Relaxed structures from a DFT study of these cases:
- Al vacancy in AuAl (P21/m)
- Al on Au's site in AuAl (P21/m)
- Au vacancy in AuAl (P21/m)
- interstitial Au in AuAl (P21/m)
- interstitial Al in AuAl (P21/m)
- Au on Al's site in AuAl (P21/m)

They can include metastable forms and reference structures, such as a clean host or a free molecule. Learned potentials proposed many of the starting structures, and made any amorphous part.

A periodic cell (Al119Au121), relaxed in r2SCAN:
240
Lattice="-5.8495 10.2845 -12.6805 5.8495 10.2845 12.6805 12.8921 10.2845 -6.3193" pbc="T T T"
Al 7.425 21.309 -17.961
Au 5.733 17.994 -15.864
Au 8.121 19.712 -15.864
Au 1.771 16.272 -15.81
Al 3.358 17.999 -14.716
Al 6.37 16.297 -13.819
Al 6.361 19.712 -13.843
Au 2.439 16.288 -12.786
Au 8.768 16.295 -12.771
Au 8.771 19.712 -12.807
Au 8.768 23.129 -12.771
Au -1.493 14.555 -12.552
Au 4.853 14.59 -12.551
Au 4.841 18.007 -12.567
Al 0.932 14.571 -11.53
Al 7.266 14.567 -11.528
Al 7.248 18.017 -11.539
Al 7.248 21.407 -11.539
Al -2.347 9.427 -10.592
Al -2.412 12.853 -10.636
Al 3.924 12.858 -10.623
Al 3.914 16.298 -10.632
Al 10.252 16.283 -10.611
Al 3.903 19.712 -10.636
Al 10.228 19.712 -10.632
Al 10.252 23.141 -10.611
Al 10.206 26.555 -10.631
Au 5.502 11.133 -9.511
Au -0.809 11.163 -9.511
Au 7.869 12.83 -9.456
Au 1.556 12.865 -9.477
Au -0.83 14.571 -9.52
Au 5.508 14.581 -9.531
Au 1.544 16.285 -9.488
Au 7.87 16.305 -9.494
Au 5.494 18.01 -9.514
Au 7.87 19.712 -9.477
Au 5.494 21.414 -9.514
Au 7.87 23.119 -9.494
Al -3.196 7.709 -8.389
Al -3.196 11.146 -8.389
Al 3.134 11.144 -8.366
Al 3.145 14.581 -8.379
Al 9.438 14.579 -8.381
Al 3.126 18.004 -8.375
Al 9.464 18.006 -8.366
Al 9.464 21.417 -8.366
Al 9.438 24.845 -8.381
Al 9.508 11.135 -8.337
Al -0.209 9.427 -7.464
Al 6.099 9.427 -7.458
Al -0.207 12.866 -7.466
Al 6.073 12.874 -7.469
Al -0.219 16.283 -7.477
Al 6.116 16.284 -7.476
Al 6.119 19.712 -7.455
Al 6.116 23.14 -7.476
Au 2.195 16.286 -6.455
Au 8.529 16.289 -6.452
Au 2.2 19.712 -6.451
Au 8.529 23.135 -6.452
Au 2.2 9.427 -6.439
Au 8.499 9.427 -6.438
Au 2.2 12.873 -6.449
Au 8.462 12.916 -6.45
Au 8.529 19.712 -6.432
Au -1.721 7.707 -6.224
Au 4.588 7.708 -6.203
Au -1.721 11.147 -6.224
Au 4.588 11.147 -6.203
Au 10.928 14.549 -6.233
Au -1.732 14.568 -6.227
Au 4.584 14.595 -6.202
Au 4.603 17.993 -6.218
Au 10.929 18.005 -6.203
Au 4.603 21.431 -6.218
Au 10.929 21.419 -6.203
Au 10.928 24.875 -6.233
Au 10.784 11.26 -6.08
Au 10.784 28.164 -6.08
Al 13.274 28.399 -5.28
Al 0.694 7.702 -5.197
Al 7.007 7.697 -5.193
Al 0.694 11.153 -5.197
Al 7.007 11.158 -5.193
Al 0.681 14.579 -5.189
Al 6.988 14.602 -5.184
Al 13.331 14.555 -5.199
Al 0.678 17.988 -5.218
Al 7.014 17.995 -5.188
Al 13.342 17.992 -5.185
Al 7.014 21.429 -5.188
Al 13.342 21.432 -5.185
Al 6.988 24.822 -5.184
Al 13.331 24.869 -5.199
Al 3.661 5.986 -4.282
Al 3.677 9.427 -4.28
Al 9.97 9.427 -4.284
Al 3.661 12.869 -4.282
Al 9.965 12.907 -4.258
Al 3.662 16.296 -4.28
Al 10.005 16.272 -4.298
Al 3.711 19.712 -4.302
Al 10.006 19.712 -4.271
Al 10.005 23.152 -4.298
Al 9.965 26.517 -4.258
Au -1.075 4.267 -3.174
Au -1.064 7.727 -3.191
Au 5.254 7.7 -3.178
Au 1.31 9.427 -3.15
Au -1.064 11.128 -3.191
Au 11.583 11.146 -3.184
Au 5.254 11.155 -3.178
Au 13.958 12.835 -3.176
Au -1.075 14.587 -3.174
Au 5.25 14.579 -3.167
Au 11.597 14.573 -3.171
Au -1.082 17.941 -3.248
Au 5.267 17.994 -3.166
Au 11.587 17.985 -3.173
Au 1.351 19.712 -3.245
Au 5.267 21.43 -3.166
Au 11.587 21.439 -3.173
Au 11.597 24.851 -3.171
Au 13.958 26.589 -3.176
Au 1.296 5.988 -3.141
Au 7.614 9.427 -3.139
Au 1.296 12.867 -3.141
Au 7.62 12.867 -3.13
Au 1.308 16.296 -3.143
Au 7.641 16.282 -3.146
Au 13.959 16.281 -3.132
Au 7.637 19.712 -3.135
Au 13.951 19.712 -3.137
Au 7.641 23.142 -3.146
Au 13.959 23.143 -3.132
Al 2.877 4.265 -2.022
Al 2.884 7.706 -2.037
Al 2.884 11.149 -2.037
Al 9.208 11.14 -2.036
Al 2.877 14.59 -2.022
Al 9.227 14.576 -2.02
Al 2.887 18.03 -2.033
Al 9.227 17.993 -2.028
Al 2.887 21.394 -2.033
Al 9.227 21.431 -2.028
Al 9.227 24.848 -2.02
Al -0.473 2.479 -1.149
Al -0.459 5.997 -1.137
Al 5.866 5.993 -1.12
Al -0.447 9.427 -1.138
Al 5.864 9.427 -1.133
Al 12.22 12.842 -1.138
Al -0.459 12.858 -1.137
Al 5.866 12.862 -1.12
Al 5.91 16.258 -1.13
Al 12.199 16.282 -1.116
Al -0.473 16.376 -1.149
Au -0.455 19.712 -1.068
Al 5.885 19.712 -1.114
Al 12.21 19.712 -1.122
Al 12.199 23.142 -1.116
Al 5.91 23.166 -1.13
Au 1.938 2.524 -0.096
Au 1.959 5.988 -0.114
Au 1.96 9.427 -0.111
Au 8.28 9.427 -0.109
Au 1.959 12.866 -0.114
Au 8.288 12.851 -0.105
Au 1.938 16.331 -0.096
Au 8.312 16.275 -0.101
Au 14.614 16.281 -0.115
Au 2.163 19.712 -0.054
Au 8.301 19.712 -0.105
Au 14.618 19.712 -0.085
Au 8.312 23.149 -0.101
Au 14.614 23.143 -0.115
Au 4.355 7.715 0.12
Au 4.355 11.14 0.12
Au 10.69 11.133 0.113
Au 10.703 14.55 0.13
Au 4.357 14.585 0.129
Au 4.418 17.944 0.114
Au 10.699 18.002 0.137
Au 10.699 21.421 0.137
Au 4.418 21.48 0.114
Al 6.769 7.711 1.139
Al 6.769 11.144 1.139
Al 6.782 14.568 1.15
Al 13.116 14.572 1.153
Al 6.806 17.99 1.156
Al 13.114 17.996 1.163
Al 6.806 21.434 1.156
Al 13.114 21.428 1.163
Al 3.426 5.991 2.043
Al 3.431 9.427 2.047
Al 9.763 12.842 2.048
Al 3.426 12.864 2.043
Al 3.438 16.287 2.044
Al 16.055 23.154 2.05
Al 9.774 16.281 2.058
Al 9.758 19.712 2.062
Al 16.112 19.712 2.077
Au 5.017 7.706 3.146
Au 5.017 11.149 3.146
Au 11.358 14.558 3.15
Au 7.384 9.427 3.186
Au 7.393 12.854 3.193
Au 5.02 14.569 3.16
Au 7.406 16.274 3.203
Au 13.718 16.309 3.225
Au 5.041 17.977 3.17
Au 11.351 18.006 3.169
Au 7.396 19.712 3.209
Au 13.743 19.712 3.227
Al 2.638 4.261 4.29
Al 2.648 7.718 4.291
Al 2.648 11.136 4.291
Al 8.976 11.136 4.305
Al 2.638 14.594 4.29
Al 8.995 14.558 4.302
Al 8.984 17.995 4.315
Al 15.357 18.005 4.344
Al 5.63 9.427 5.193
Al 5.631 12.856 5.204
Al 5.643 16.273 5.215
Al 11.923 16.265 5.212
Au 8.044 12.854 6.225
Au 14.311 16.224 6.231
Au 8.05 16.267 6.232
Au 4.115 7.718 6.443
Au 4.115 11.137 6.443
Au 10.434 14.544 6.479
Au 4.118 14.572 6.453
Al 6.528 11.151 7.462
Al 6.53 14.56 7.491
Al 9.511 12.843 8.401
Au 4.767 11.198 9.433
Au 7.157 12.843 9.537
Au 11.099 14.561 9.513

A periodic cell (Al119Au121), relaxed in r2SCAN:
240
Lattice="-5.8495 10.2845 -12.6805 5.8495 10.2845 12.6805 12.8921 10.2845 -6.3193" pbc="T T T"
Al 7.513 21.431 -17.87
Au 5.749 18.01 -15.881
Au 1.795 16.319 -15.831
Au 8.126 19.712 -15.809
Al 3.398 18.015 -14.72
Al 6.351 16.3 -13.802
Al 6.355 19.712 -13.808
Au 2.442 16.306 -12.789
Au 8.766 16.281 -12.777
Au 8.765 19.712 -12.782
Au 8.766 23.143 -12.777
Au 4.838 14.583 -12.558
Au 4.844 18.008 -12.541
Al 0.933 14.585 -11.535
Al 7.253 14.561 -11.528
Al 7.256 17.998 -11.521
Al 7.256 21.426 -11.521
Al -2.419 12.868 -10.626
Al 3.86 12.904 -10.64
Al 3.911 16.291 -10.622
Al 10.236 16.273 -10.619
Al 3.898 19.712 -10.613
Al 10.225 19.712 -10.614
Al 10.236 23.151 -10.619
Al 10.262 26.659 -10.623
Au -0.823 11.161 -9.525
Au 5.431 11.218 -9.533
Au 7.883 12.823 -9.488
Au 1.522 12.888 -9.471
Au -0.84 14.589 -9.522
Au 5.497 14.567 -9.517
Au 1.54 16.299 -9.485
Au 7.869 16.269 -9.477
Au 5.497 18.001 -9.506
Au 7.866 19.712 -9.471
Au 5.497 21.422 -9.506
Au 7.869 23.155 -9.477
Al -3.188 7.708 -8.38
Al -3.188 11.147 -8.38
Al 3.1 11.158 -8.38
Al 9.462 14.546 -8.379
Al 3.127 14.592 -8.362
Al 3.128 18.001 -8.357
Al 9.451 17.99 -8.37
Al 9.451 21.434 -8.37
Al 9.462 24.878 -8.379
Al -0.218 9.427 -7.482
Al -0.235 12.87 -7.461
Al 6.121 12.855 -7.477
Al -0.193 16.265 -7.474
Al 6.118 16.276 -7.464
Al 6.116 19.712 -7.456
Al 6.118 23.147 -7.464
Al 6.042 9.427 -7.432
Au 2.196 9.427 -6.461
Au 8.52 9.427 -6.484
Au 8.54 12.818 -6.484
Au 2.192 12.859 -6.454
Au 2.207 16.296 -6.423
Au 8.528 16.276 -6.446
Au 2.195 19.712 -6.419
Au 8.531 19.712 -6.446
Au 8.528 23.148 -6.446
Au 10.945 11.136 -6.269
Au 10.945 28.288 -6.269
Au -1.728 7.723 -6.216
Au 4.585 7.692 -6.215
Au -1.728 11.132 -6.216
Au 4.585 11.163 -6.215
Au -1.737 14.592 -6.203
Au 4.611 14.559 -6.214
Au 10.92 14.574 -6.201
Au 4.608 17.995 -6.208
Au 10.922 17.984 -6.211
Au 4.608 21.429 -6.208
Au 10.922 21.44 -6.211
Au 10.92 24.849 -6.201
Al 0.686 7.715 -5.199
Al 7.013 7.72 -5.205
Al 0.686 11.14 -5.199
Al 7.013 11.135 -5.205
Al 7.043 14.537 -5.205
Al 0.689 14.565 -5.204
Al 13.344 14.576 -5.174
Al 0.657 17.998 -5.169
Al 7.026 17.994 -5.189
Al 13.331 17.996 -5.192
Al 7.026 21.43 -5.189
Al 13.331 21.428 -5.192
Al 13.344 24.847 -5.174
Al 7.043 24.887 -5.205
Al 13.363 28.277 -5.19
Al 3.668 6.01 -4.293
Al 3.658 9.427 -4.301
Al 10.009 9.427 -4.336
Al 3.668 12.845 -4.293
Al 10.002 12.829 -4.315
Al 3.719 16.267 -4.286
Al 9.993 16.27 -4.28
Al 3.698 19.712 -4.279
Al 9.994 19.712 -4.289
Al 9.993 23.154 -4.28
Al 10.002 26.595 -4.315
Au -1.069 4.267 -3.203
Au -1.074 7.713 -3.192
Au 5.258 7.73 -3.182
Au 7.647 9.427 -3.156
Au -1.074 11.142 -3.192
Au 5.258 11.125 -3.182
Au 11.599 11.13 -3.201
Au 7.645 12.82 -3.15
Au 5.289 14.534 -3.194
Au 11.579 14.55 -3.172
Au -1.069 14.588 -3.203
Au 1.377 16.22 -3.154
Au 5.281 17.993 -3.172
Au 11.574 17.991 -3.183
Au 13.933 19.712 -3.164
Au 5.281 21.43 -3.172
Au 11.574 21.432 -3.183
Au 11.579 24.874 -3.172
Au 1.305 6.001 -3.149
Au 1.295 9.427 -3.149
Au 1.305 12.853 -3.149
Au 13.962 12.859 -3.123
Au 7.635 16.269 -3.141
Au 13.941 16.28 -3.129
Au -0.932 17.894 -3.05
Au 1.342 19.712 -3.146
Au 7.636 19.712 -3.131
Au 13.941 23.144 -3.129
Au 7.635 23.155 -3.141
Au 13.962 26.565 -3.123
Al 2.941 4.325 -2.03
Al 2.891 7.717 -2.042
Al 2.891 11.138 -2.042
Al 9.248 11.124 -2.039
Al 2.941 14.53 -2.03
Al 9.217 14.541 -2.042
Al 2.91 17.984 -2.037
Al 9.215 17.993 -2.031
Al 2.91 21.44 -2.037
Al 9.215 21.431 -2.031
Al 9.217 24.883 -2.042
Al -0.456 5.991 -1.15
Al -0.456 12.864 -1.15
Al -0.416 2.631 -1.113
Al 5.884 6.013 -1.131
Al -0.467 9.427 -1.138
Al 5.88 9.427 -1.132
Al 5.884 12.842 -1.131
Al 12.2 12.84 -1.122
Al -0.416 16.224 -1.113
Al 5.866 16.258 -1.134
Al 12.193 16.286 -1.115
Al -0.382 19.712 -1.131
Al 5.875 19.712 -1.117
Al 12.141 19.712 -1.144
Al 12.193 23.138 -1.115
Al 5.866 23.165 -1.134
Au 14.54 19.712 -0.201
Au 1.98 2.589 -0.114
Au 1.958 6.006 -0.114
Au 1.957 9.427 -0.127
Au 8.289 9.427 -0.108
Au 1.958 12.849 -0.114
Au 8.292 12.833 -0.108
Au 1.98 16.266 -0.114
Au 8.282 16.263 -0.131
Au 14.599 16.313 -0.081
Au 2.001 19.712 -0.097
Au 8.283 19.712 -0.095
Au 14.599 23.111 -0.081
Au 8.282 23.16 -0.131
Au 4.369 4.309 0.144
Au 4.361 7.716 0.121
Au 4.361 11.139 0.121
Au 10.693 11.131 0.139
Au 4.369 14.546 0.144
Au 10.687 14.557 0.122
Au 4.373 17.985 0.127
Au 10.668 17.986 0.136
Au 4.373 21.439 0.127
Au 10.668 21.437 0.136
Al 6.783 14.554 1.146
Al 6.787 17.975 1.147
Al 6.787 21.449 1.147
Al 6.77 7.727 1.155
Al 6.77 11.128 1.155
Al 13.103 14.579 1.152
Al 13.09 18.049 1.162
Al 13.09 21.375 1.162
Al 3.419 9.427 2.035
Al 9.709 16.235 2.04
Al 3.418 6.015 2.056
Al 3.418 12.839 2.056
Al 9.76 12.849 2.058
Al 3.43 16.272 2.055
Al 3.459 19.712 2.06
Al 9.759 19.712 2.065
Au 16.04 19.712 2.142
Al 16.112 23.049 2.058
Au 11.28 17.921 3.147
Au 5.01 7.728 3.17
Au 7.387 9.427 3.219
Au 5.01 11.127 3.17
Au 7.389 12.84 3.195
Au 5.01 14.551 3.158
Au 11.346 14.572 3.163
Au 7.372 16.251 3.21
Au 13.732 16.316 3.192
Au 5.026 17.979 3.156
Au 7.382 19.712 3.191
Au 13.489 19.712 3.272
Al 15.331 18.106 4.213
Al 15.331 21.318 4.213
Al 2.646 4.301 4.315
Al 2.631 7.718 4.291
Al 2.631 11.137 4.291
Al 8.978 11.139 4.323
Al 8.977 14.548 4.319
Al 2.646 14.554 4.315
Al 8.95 17.981 4.301
Al 5.629 9.427 5.238
Al 5.657 12.875 5.207
Al 5.615 16.269 5.22
Al 11.971 16.284 5.203
Au 8.042 16.28 6.227
Au 14.389 16.321 6.196
Au 8.056 12.844 6.257
Au 4.148 7.667 6.407
Au 4.148 11.188 6.407
Au 4.113 14.547 6.477
Au 10.46 14.58 6.467
Al 6.506 11.141 7.512
Al 6.538 14.575 7.477
Al 9.568 12.872 8.394
Au 7.227 12.92 9.527
Au 11.139 14.605 9.486
Au 4.918 11.246 9.63
